Relaxed structures from a DFT study of SiF3CH3 adsorbed on Si-terminated tetragonal MoSi2(112)

They can include metastable forms and reference structures, such as a clean host or a free molecule. Learned potentials proposed many of the starting structures, and made any amorphous part.

A slab (CF3H3Mo24Si61), relaxed in rev-vdW-DF2 with the first 48 atoms held:
92
Lattice="12.8556 0 0 -3.222 9.6417 0 0 0 27.5" pbc="T T F"
Si 3.178 3.18 6
Si 9.606 3.18 6
Si -0.039 6.394 6
Si 6.389 6.394 6
Si 3.172 9.608 6
Si 9.6 9.608 6
Si 5.609 2.397 6.673
Si 12.036 2.397 6.673
Si 2.392 5.611 6.673
Si 8.82 5.611 6.673
Si -0.825 8.825 6.673
Si 5.603 8.825 6.673
Mo 1.581 1.583 7.321
Mo 8.009 1.583 7.321
Mo 4.793 4.797 7.321
Mo 11.22 4.797 7.321
Mo 1.576 8.011 7.321
Mo 8.004 8.011 7.321
Si 3.982 0.769 7.968
Si 10.41 0.769 7.968
Si 0.765 3.983 7.968
Si 7.193 3.983 7.968
Si 3.977 7.197 7.968
Si 10.404 7.197 7.968
Si 3.196 3.199 8.641
Si 9.624 3.199 8.641
Si -0.02 6.413 8.641
Si 6.407 6.413 8.641
Si 3.191 9.627 8.641
Si 9.619 9.627 8.641
Mo 5.597 2.385 9.289
Mo 12.024 2.385 9.289
Mo 2.38 5.599 9.289
Mo 8.808 5.599 9.289
Mo -0.836 8.813 9.289
Mo 5.591 8.813 9.289
Si 1.57 1.571 9.937
Si 7.997 1.571 9.937
Si 4.781 4.785 9.937
Si 11.209 4.785 9.937
Si 1.564 7.999 9.937
Si 7.992 7.999 9.937
Si 4 0.787 10.609
Si 10.428 0.787 10.609
Si 0.784 4.001 10.609
Si 7.212 4.001 10.609
Si 3.995 7.215 10.609
Si 10.423 7.215 10.609
Mo 3.189 3.189 11.264
Mo 9.616 3.189 11.262
Mo -0.028 6.403 11.261
Mo 6.399 6.403 11.262
Mo 3.183 9.617 11.263
Mo 9.611 9.617 11.261
Si 2.39 5.62 11.845
Si -0.825 8.832 11.849
Si 5.609 2.403 11.851
Si 12.035 2.405 11.851
Si 8.821 5.616 11.85
Si 5.604 8.832 11.85
Si 1.591 1.57 12.727
Si 8.02 1.572 12.732
Si 4.806 4.784 12.725
Si 11.229 4.785 12.734
Si 1.588 8 12.732
Si 8.013 7.999 12.73
Mo 4.025 0.808 13.167
Mo 10.452 0.808 13.168
Mo 0.809 4.022 13.165
Mo 7.235 4.022 13.167
Mo -2.408 7.236 13.167
Mo 4.02 7.237 13.167
Si 3.219 3.144 13.864
Si 9.651 3.156 13.861
Si 0.009 6.366 13.851
Si 6.431 6.369 13.859
Si 3.216 9.58 13.862
Si 9.644 9.574 13.86
Si -0.591 2.291 14.325
Si 5.819 2.305 14.328
Si 2.624 5.503 14.313
Si 9.011 5.532 14.328
Si -0.604 8.726 14.324
Si 5.808 8.739 14.329
H -1.371 4.773 16.328
F 0.48 7.066 17.29
F 1.546 4.743 17.396
C -1.301 4.855 17.423
H 10.718 5.472 17.78
H 11.453 3.847 17.852
Si 0.303 5.604 17.902
F 0.45 5.743 19.48

A slab (CF3H3Mo24Si61), relaxed in rev-vdW-DF2 with the first 48 atoms held:
92
Lattice="12.8556 0 0 -3.222 9.6417 0 0 0 27.5" pbc="T T F"
Si 3.178 3.18 6
Si 9.606 3.18 6
Si -0.039 6.394 6
Si 6.389 6.394 6
Si 3.172 9.608 6
Si 9.6 9.608 6
Si 5.609 2.397 6.673
Si 12.036 2.397 6.673
Si 2.392 5.611 6.673
Si 8.82 5.611 6.673
Si -0.825 8.825 6.673
Si 5.603 8.825 6.673
Mo 1.581 1.583 7.321
Mo 8.009 1.583 7.321
Mo 4.793 4.797 7.321
Mo 11.22 4.797 7.321
Mo 1.576 8.011 7.321
Mo 8.004 8.011 7.321
Si 3.982 0.769 7.968
Si 10.41 0.769 7.968
Si 0.765 3.983 7.968
Si 7.193 3.983 7.968
Si 3.977 7.197 7.968
Si 10.404 7.197 7.968
Si 3.196 3.199 8.641
Si 9.624 3.199 8.641
Si -0.02 6.413 8.641
Si 6.407 6.413 8.641
Si 3.191 9.627 8.641
Si 9.619 9.627 8.641
Mo 5.597 2.385 9.289
Mo 12.024 2.385 9.289
Mo 2.38 5.599 9.289
Mo 8.808 5.599 9.289
Mo -0.836 8.813 9.289
Mo 5.591 8.813 9.289
Si 1.57 1.571 9.937
Si 7.997 1.571 9.937
Si 4.781 4.785 9.937
Si 11.209 4.785 9.937
Si 1.564 7.999 9.937
Si 7.992 7.999 9.937
Si 4 0.787 10.609
Si 10.428 0.787 10.609
Si 0.784 4.001 10.609
Si 7.212 4.001 10.609
Si 3.995 7.215 10.609
Si 10.423 7.215 10.609
Mo 3.189 3.189 11.264
Mo 9.616 3.189 11.263
Mo -0.028 6.404 11.262
Mo 6.399 6.403 11.262
Mo 3.183 9.617 11.263
Mo 9.611 9.617 11.263
Si 12.033 2.407 11.843
Si 2.391 5.62 11.845
Si 5.603 8.832 11.85
Si 5.609 2.402 11.851
Si 8.821 5.616 11.851
Si -0.824 8.83 11.853
Si 1.594 1.569 12.723
Si 8.02 1.572 12.732
Si 4.805 4.784 12.727
Si 11.229 4.786 12.734
Si 1.587 8.001 12.73
Si 8.013 7.998 12.728
Mo 4.024 0.808 13.168
Mo 10.452 0.807 13.167
Mo 0.808 4.022 13.162
Mo 7.235 4.022 13.167
Mo -2.408 7.236 13.167
Mo 4.02 7.236 13.168
Si 3.218 3.146 13.865
Si 9.65 3.154 13.863
Si 0.009 6.367 13.856
Si 6.431 6.367 13.86
Si 3.216 9.581 13.861
Si 9.643 9.571 13.862
Si -0.585 2.285 14.304
Si 5.818 2.307 14.329
Si 2.616 5.507 14.313
Si 9.013 5.53 14.329
Si -0.613 8.731 14.333
Si 5.814 8.735 14.327
H -1.292 4.901 16.299
F 1.643 4.47 17.298
C -1.159 4.988 17.388
F 0.099 2.44 17.553
H -1.005 6.049 17.634
Si 0.268 3.978 17.941
H 10.772 4.651 17.878
F 0.459 4.033 19.519

A slab (CF3H3Mo24Si61), relaxed in rev-vdW-DF2 with the first 48 atoms held:
92
Lattice="12.8556 0 0 -3.222 9.6417 0 0 0 27.5" pbc="T T F"
Si 3.178 3.18 6
Si 9.606 3.18 6
Si -0.039 6.394 6
Si 6.389 6.394 6
Si 3.172 9.608 6
Si 9.6 9.608 6
Si 5.609 2.397 6.673
Si 12.036 2.397 6.673
Si 2.392 5.611 6.673
Si 8.82 5.611 6.673
Si -0.825 8.825 6.673
Si 5.603 8.825 6.673
Mo 1.581 1.583 7.321
Mo 8.009 1.583 7.321
Mo 4.793 4.797 7.321
Mo 11.22 4.797 7.321
Mo 1.576 8.011 7.321
Mo 8.004 8.011 7.321
Si 3.982 0.769 7.968
Si 10.41 0.769 7.968
Si 0.765 3.983 7.968
Si 7.193 3.983 7.968
Si 3.977 7.197 7.968
Si 10.404 7.197 7.968
Si 3.196 3.199 8.641
Si 9.624 3.199 8.641
Si -0.02 6.413 8.641
Si 6.407 6.413 8.641
Si 3.191 9.627 8.641
Si 9.619 9.627 8.641
Mo 5.597 2.385 9.289
Mo 12.024 2.385 9.289
Mo 2.38 5.599 9.289
Mo 8.808 5.599 9.289
Mo -0.836 8.813 9.289
Mo 5.591 8.813 9.289
Si 1.57 1.571 9.937
Si 7.997 1.571 9.937
Si 4.781 4.785 9.937
Si 11.209 4.785 9.937
Si 1.564 7.999 9.937
Si 7.992 7.999 9.937
Si 4 0.787 10.609
Si 10.428 0.787 10.609
Si 0.784 4.001 10.609
Si 7.212 4.001 10.609
Si 3.995 7.215 10.609
Si 10.423 7.215 10.609
Mo 3.188 3.189 11.261
Mo 9.616 3.189 11.262
Mo -0.028 6.403 11.262
Mo 6.4 6.403 11.263
Mo 3.184 9.617 11.264
Mo 9.611 9.617 11.262
Si 5.607 2.406 11.845
Si 2.391 5.618 11.849
Si 12.038 2.402 11.85
Si 8.82 5.618 11.85
Si -0.826 8.833 11.851
Si 5.604 8.83 11.85
Si 1.59 1.571 12.734
Si 8.022 1.57 12.725
Si 4.804 4.786 12.732
Si 11.229 4.785 12.73
Si 1.586 7.997 12.726
Si 8.015 8 12.732
Mo 4.025 0.808 13.165
Mo 10.451 0.809 13.167
Mo 0.808 4.022 13.167
Mo 7.237 4.023 13.167
Mo -2.409 7.236 13.168
Mo 4.02 7.236 13.167
Si 3.226 3.152 13.851
Si 9.647 3.155 13.859
Si 0.005 6.36 13.86
Si 6.433 6.366 13.862
Si 3.213 9.572 13.864
Si 9.645 9.583 13.861
Si -0.627 2.318 14.328
Si 5.841 2.289 14.313
Si 2.613 5.511 14.324
Si 9.026 5.524 14.328
Si -0.596 8.718 14.325
Si 5.814 8.732 14.328
H 1.853 1.56 16.328
F 3.657 3.89 17.298
C 1.92 1.644 17.424
F 4.769 1.589 17.395
H 1.071 2.245 17.779
H 1.838 0.634 17.852
Si 3.508 2.423 17.905
F 3.654 2.559 19.483

A slab (CF3H3Mo24Si61), relaxed in rev-vdW-DF2 with the first 48 atoms held:
92
Lattice="12.8556 0 0 -3.222 9.6417 0 0 0 27.5" pbc="T T F"
Si 3.178 3.18 6
Si 9.606 3.18 6
Si -0.039 6.394 6
Si 6.389 6.394 6
Si 3.172 9.608 6
Si 9.6 9.608 6
Si 5.609 2.397 6.673
Si 12.036 2.397 6.673
Si 2.392 5.611 6.673
Si 8.82 5.611 6.673
Si -0.825 8.825 6.673
Si 5.603 8.825 6.673
Mo 1.581 1.583 7.321
Mo 8.009 1.583 7.321
Mo 4.793 4.797 7.321
Mo 11.22 4.797 7.321
Mo 1.576 8.011 7.321
Mo 8.004 8.011 7.321
Si 3.982 0.769 7.968
Si 10.41 0.769 7.968
Si 0.765 3.983 7.968
Si 7.193 3.983 7.968
Si 3.977 7.197 7.968
Si 10.404 7.197 7.968
Si 3.196 3.199 8.641
Si 9.624 3.199 8.641
Si -0.02 6.413 8.641
Si 6.407 6.413 8.641
Si 3.191 9.627 8.641
Si 9.619 9.627 8.641
Mo 5.597 2.385 9.289
Mo 12.024 2.385 9.289
Mo 2.38 5.599 9.289
Mo 8.808 5.599 9.289
Mo -0.836 8.813 9.289
Mo 5.591 8.813 9.289
Si 1.57 1.571 9.937
Si 7.997 1.571 9.937
Si 4.781 4.785 9.937
Si 11.209 4.785 9.937
Si 1.564 7.999 9.937
Si 7.992 7.999 9.937
Si 4 0.787 10.609
Si 10.428 0.787 10.609
Si 0.784 4.001 10.609
Si 7.212 4.001 10.609
Si 3.995 7.215 10.609
Si 10.423 7.215 10.609
Mo 3.188 3.189 11.262
Mo 9.616 3.189 11.263
Mo -0.028 6.403 11.263
Mo 6.4 6.403 11.263
Mo 3.183 9.617 11.263
Mo 9.611 9.617 11.264
Si 12.036 2.406 11.844
Si 2.392 5.618 11.85
Si 5.6 8.834 11.843
Si 5.61 2.402 11.851
Si 8.82 5.616 11.853
Si -0.824 8.83 11.851
Si 1.594 1.57 12.727
Si 8.018 1.571 12.735
Si 4.802 4.784 12.728
Si 11.232 4.787 12.73
Si 1.587 8 12.732
Si 8.017 7.997 12.723
Mo 4.024 0.808 13.167
Mo 10.453 0.808 13.162
Mo 0.809 4.022 13.168
Mo 7.236 4.022 13.167
Mo -2.409 7.236 13.168
Mo 4.019 7.235 13.167
Si 3.22 3.153 13.86
Si 9.654 3.152 13.857
Si 0.005 6.367 13.861
Si 6.432 6.356 13.862
Si 3.216 9.581 13.863
Si 9.64 9.574 13.864
Si -0.596 2.293 14.313
Si 5.804 2.315 14.33
Si 2.603 5.52 14.326
Si 9.032 5.516 14.333
Si -0.616 8.735 14.328
Si 5.839 8.711 14.304
H 8.379 1.653 16.314
F 11.332 1.223 17.273
C 8.53 1.741 17.401
F 6.57 8.833 17.542
H 8.69 2.801 17.643
Si 9.965 0.729 17.931
H 7.614 1.404 17.907
F 10.177 0.78 19.507

A slab (CF3H3Mo24Si61), relaxed in rev-vdW-DF2 with the first 48 atoms held:
92
Lattice="12.8556 0 0 -3.222 9.6417 0 0 0 27.5" pbc="T T F"
Si 3.178 3.18 6
Si 9.606 3.18 6
Si -0.039 6.394 6
Si 6.389 6.394 6
Si 3.172 9.608 6
Si 9.6 9.608 6
Si 5.609 2.397 6.673
Si 12.036 2.397 6.673
Si 2.392 5.611 6.673
Si 8.82 5.611 6.673
Si -0.825 8.825 6.673
Si 5.603 8.825 6.673
Mo 1.581 1.583 7.321
Mo 8.009 1.583 7.321
Mo 4.793 4.797 7.321
Mo 11.22 4.797 7.321
Mo 1.576 8.011 7.321
Mo 8.004 8.011 7.321
Si 3.982 0.769 7.968
Si 10.41 0.769 7.968
Si 0.765 3.983 7.968
Si 7.193 3.983 7.968
Si 3.977 7.197 7.968
Si 10.404 7.197 7.968
Si 3.196 3.199 8.641
Si 9.624 3.199 8.641
Si -0.02 6.413 8.641
Si 6.407 6.413 8.641
Si 3.191 9.627 8.641
Si 9.619 9.627 8.641
Mo 5.597 2.385 9.289
Mo 12.024 2.385 9.289
Mo 2.38 5.599 9.289
Mo 8.808 5.599 9.289
Mo -0.836 8.813 9.289
Mo 5.591 8.813 9.289
Si 1.57 1.571 9.937
Si 7.997 1.571 9.937
Si 4.781 4.785 9.937
Si 11.209 4.785 9.937
Si 1.564 7.999 9.937
Si 7.992 7.999 9.937
Si 4 0.787 10.609
Si 10.428 0.787 10.609
Si 0.784 4.001 10.609
Si 7.212 4.001 10.609
Si 3.995 7.215 10.609
Si 10.423 7.215 10.609
Mo 3.188 3.189 11.261
Mo 9.616 3.189 11.262
Mo -0.028 6.403 11.262
Mo 6.4 6.403 11.263
Mo 3.184 9.617 11.264
Mo 9.611 9.617 11.262
Si 5.607 2.406 11.845
Si 2.391 5.618 11.849
Si 12.038 2.402 11.85
Si 8.82 5.618 11.85
Si -0.827 8.833 11.851
Si 5.604 8.83 11.85
Si 1.59 1.571 12.734
Si 8.022 1.57 12.726
Si 4.804 4.786 12.732
Si 11.229 4.785 12.729
Si 1.586 7.997 12.726
Si 8.015 8 12.732
Mo 4.025 0.808 13.165
Mo 10.451 0.809 13.167
Mo 0.808 4.022 13.167
Mo 7.237 4.023 13.167
Mo -2.409 7.236 13.168
Mo 4.019 7.236 13.167
Si 3.225 3.151 13.851
Si 9.647 3.155 13.859
Si 0.005 6.36 13.86
Si 6.433 6.366 13.862
Si 3.213 9.572 13.864
Si 9.645 9.584 13.86
Si -0.629 2.318 14.328
Si 5.84 2.29 14.314
Si 2.613 5.511 14.324
Si 9.025 5.525 14.329
Si -0.595 8.717 14.324
Si 5.814 8.733 14.328
H 1.803 1.527 16.331
F 3.61 3.852 17.297
C 1.877 1.603 17.427
F 4.726 1.552 17.393
H 1.8 0.59 17.849
H 1.028 2.199 17.792
Si 3.465 2.384 17.905
F 3.613 2.522 19.482
